Relaxed surfaces of Cu2BrSe (R3m)

Miller indices refer to the conventional cell with roughly a = 3.9 Å, c = 20.1 Å. A slab's termination, or an adsorbate's site, needn't be the most stable one. Unless it was free, the lattice is the bulk crystal's, which may come from another functional.

A (0001) slab (2 Br, 4 Cu and 2 Se atoms), relaxed in r2SCAN with the first 4 atoms held:
8
Lattice="3.886 0 0 -1.943 3.3654 0 0 0 24.7456" pbc="T T F"
Se 1.943 1.122 10.424
Cu 0 2.244 11.08
Br 0 2.244 13.666
Cu 0 0 14.72
Br 0 0 7.137
Cu 1.943 1.122 8.101
Cu 1.943 1.122 16.537
Se 0 0 17.086

A (0001) slab (2 Br, 4 Cu and 2 Se atoms), relaxed in r2SCAN with the first 4 atoms held:
8
Lattice="3.886 0 0 -1.943 3.3654 0 0 0 24.7456" pbc="T T F"
Br 0 0 5.887
Cu 1.943 1.122 6.851
Se 1.943 1.122 9.174
Cu 0 2.244 9.83
Br 0 2.244 12.396
Cu 0 0 13.584
Cu 1.943 1.122 15.344
Se 0 0 15.919

A (0001) slab with H added as an adsorbate (6 Br, 12 Cu, 1 H and 6 Se atoms), relaxed in r2SCAN with the first 12 atoms held:
25
Lattice="0 6.7307 0 -5.829 3.3654 0 0 0 24.7456" pbc="T T F"
Se 0 0 6.41
Se -1.943 3.365 6.41
Se -3.886 6.731 6.41
Cu -1.943 1.122 6.959
Cu -3.886 4.487 6.959
Cu 0 4.487 6.959
Cu 0 0 8.776
Cu -1.943 3.365 8.776
Cu -3.886 6.731 8.776
Br -3.886 2.244 9.83
Br 0 2.244 9.83
Br -1.943 5.609 9.83
Cu -3.363 2.546 12.216
Cu -0.145 2.118 12.366
Cu -2.125 5.547 12.366
H -4.875 8.404 12.743
Se -0.3 4.314 13.235
Se -4.035 4.505 13.205
Se -2.002 7.715 13.205
Cu -4.02 4.414 15.53
Cu -2.07 7.769 15.53
Cu -0.101 4.426 15.574
Br -2.088 3.279 16.471
Br -4.004 6.655 16.515
Br -0.122 6.663 16.515

A (0001) slab with H added as an adsorbate (6 Br, 12 Cu, 1 H and 6 Se atoms), relaxed in r2SCAN with the first 12 atoms held:
25
Lattice="0 6.7307 0 -5.829 3.3654 0 0 0 24.7456" pbc="T T F"
Br 0 0 5.887
Br -1.943 3.365 5.887
Br -3.886 6.731 5.887
Cu -1.943 1.122 6.851
Cu -3.886 4.487 6.851
Cu 0 4.487 6.851
Se -1.943 1.122 9.174
Se -3.886 4.487 9.174
Se 0 4.487 9.174
Cu -3.886 2.244 9.83
Cu 0 2.244 9.83
Cu -1.943 5.609 9.83
Cu 0 0 10.896
Br -3.884 2.242 12.447
Br 0 2.246 12.447
Br -1.945 5.608 12.447
Cu -1.943 3.365 13.612
Cu -3.886 6.731 13.612
Cu -2.034 1.174 15.273
Cu 0 4.382 15.273
Cu -3.795 4.54 15.273
Se 0 0 15.481
Se -1.943 3.365 15.98
Se -3.886 6.731 15.98
H 0 0 16.953

A (0001) slab with H added as an adsorbate (6 Br, 12 Cu, 1 H and 6 Se atoms), relaxed in r2SCAN with the first 12 atoms held:
25
Lattice="0 6.7307 0 -5.829 3.3654 0 0 0 24.7456" pbc="T T F"
Se 0 0 6.41
Se -1.943 3.365 6.41
Se -3.886 6.731 6.41
Cu -1.943 1.122 6.959
Cu -3.886 4.487 6.959
Cu 0 4.487 6.959
Cu 0 0 8.776
Cu -1.943 3.365 8.776
Cu -3.886 6.731 8.776
Br -3.886 2.244 9.83
Br 0 2.244 9.83
Br -1.943 5.609 9.83
Cu -0.037 2.255 12.359
Cu -1.971 5.635 12.359
Cu -3.868 2.233 12.528
H -5.166 2.983 12.757
Se -1.935 1.117 13.13
Se -3.91 4.548 13.136
Se -0.065 4.477 13.136
Cu -1.952 1.127 15.466
Cu -3.909 4.492 15.472
Cu -0.015 4.504 15.472
Br -0.015 0.009 16.446
Br -1.963 3.374 16.422
Br -3.903 6.743 16.422

A (0001) slab (6 Br, 12 Cu and 6 Se atoms), relaxed in r2SCAN with the first 12 atoms held:
24
Lattice="0 6.7307 0 -5.829 3.3654 0 0 0 24.7456" pbc="T T F"
Se 0 0 6.41
Se -1.943 3.365 6.41
Se -3.886 6.731 6.41
Cu -1.943 1.122 6.959
Cu -3.886 4.487 6.959
Cu 0 4.487 6.959
Cu 0 0 8.776
Cu -1.943 3.365 8.776
Cu -3.886 6.731 8.776
Br -3.886 2.244 9.83
Br 0 2.244 9.83
Br -1.943 5.609 9.83
Cu -3.884 2.244 12.41
Cu -0.011 2.242 12.411
Cu -1.95 5.6 12.411
Se -3.895 4.486 13.076
Se -0.001 4.486 13.074
Se -1.948 7.845 13.076
Cu -3.899 4.486 15.398
Cu -0.006 4.484 15.397
Cu -1.95 7.842 15.398
Br -1.951 3.36 16.349
Br -3.894 6.727 16.368
Br -0.007 6.726 16.368

A (0001) slab with CO added as an adsorbate (6 Br, 1 C, 12 Cu, 1 O and 6 Se atoms), relaxed in r2SCAN with the first 12 atoms held:
26
Lattice="0 6.7307 0 -5.829 3.3654 0 0 0 24.7456" pbc="T T F"
Br 0 0 5.887
Br -1.943 3.365 5.887
Br -3.886 6.731 5.887
Cu -1.943 1.122 6.851
Cu -3.886 4.487 6.851
Cu 0 4.487 6.851
Se -1.943 1.122 9.174
Se -3.886 4.487 9.174
Se 0 4.487 9.174
Cu -3.886 2.244 9.83
Cu 0 2.244 9.83
Cu -1.943 5.609 9.83
Br -0.007 2.248 12.389
Br -1.936 5.613 12.389
Br -3.886 8.966 12.389
Cu -5.811 3.376 13.49
Cu -1.961 3.376 13.49
Cu -3.886 6.71 13.49
Cu -1.943 1.122 15.745
Cu 0 4.487 15.745
Se -5.748 3.412 15.799
Se -2.023 3.412 15.799
Se -3.886 6.638 15.799
Cu -3.886 4.487 16.838
C -3.886 4.487 18.673
O -3.886 4.487 19.808

A (0001) slab with CO added as an adsorbate (6 Br, 1 C, 12 Cu, 1 O and 6 Se atoms), relaxed in r2SCAN with the first 12 atoms held:
26
Lattice="0 6.7307 0 -5.829 3.3654 0 0 0 24.7456" pbc="T T F"
Br 0 0 5.887
Br -1.943 3.365 5.887
Br -3.886 6.731 5.887
Cu -1.943 1.122 6.851
Cu -3.886 4.487 6.851
Cu 0 4.487 6.851
Se -1.943 1.122 9.174
Se -3.886 4.487 9.174
Se 0 4.487 9.174
Cu -3.886 2.244 9.83
Cu 0 2.244 9.83
Cu -1.943 5.609 9.83
Br -3.887 2.245 12.403
Br -0.003 2.249 12.403
Br -1.944 5.608 12.403
Cu -0.002 0.005 13.583
Cu -1.947 3.366 13.595
Cu -3.885 6.732 13.586
Cu -1.95 1.128 15.353
Cu -3.888 4.487 15.353
Cu -0.005 4.489 15.378
Se -0.007 0.007 15.919
Se -1.948 3.368 15.932
Se -3.888 6.73 15.922
C -4.764 8.515 19.119
O -3.807 2.359 19.269

A (0001) slab (6 Br, 12 Cu and 6 Se atoms), relaxed in r2SCAN with the first 12 atoms held:
24
Lattice="0 6.7307 0 -5.829 3.3654 0 0 0 24.7456" pbc="T T F"
Br 0 0 5.887
Br -1.943 3.365 5.887
Br -3.886 6.731 5.887
Cu -1.943 1.122 6.851
Cu -3.886 4.487 6.851
Cu 0 4.487 6.851
Se -1.943 1.122 9.174
Se -3.886 4.487 9.174
Se 0 4.487 9.174
Cu -3.886 2.244 9.83
Cu 0 2.244 9.83
Cu -1.943 5.609 9.83
Br -3.886 2.243 12.403
Br 0 2.244 12.403
Br -1.943 5.609 12.403
Cu -1.942 3.365 13.588
Cu -3.886 6.732 13.588
Cu -0.001 6.73 13.588
Cu -1.943 1.122 15.361
Cu -3.886 4.487 15.353
Cu 0 4.487 15.361
Se -5.828 3.366 15.924
Se -1.944 3.366 15.924
Se -3.886 6.73 15.924
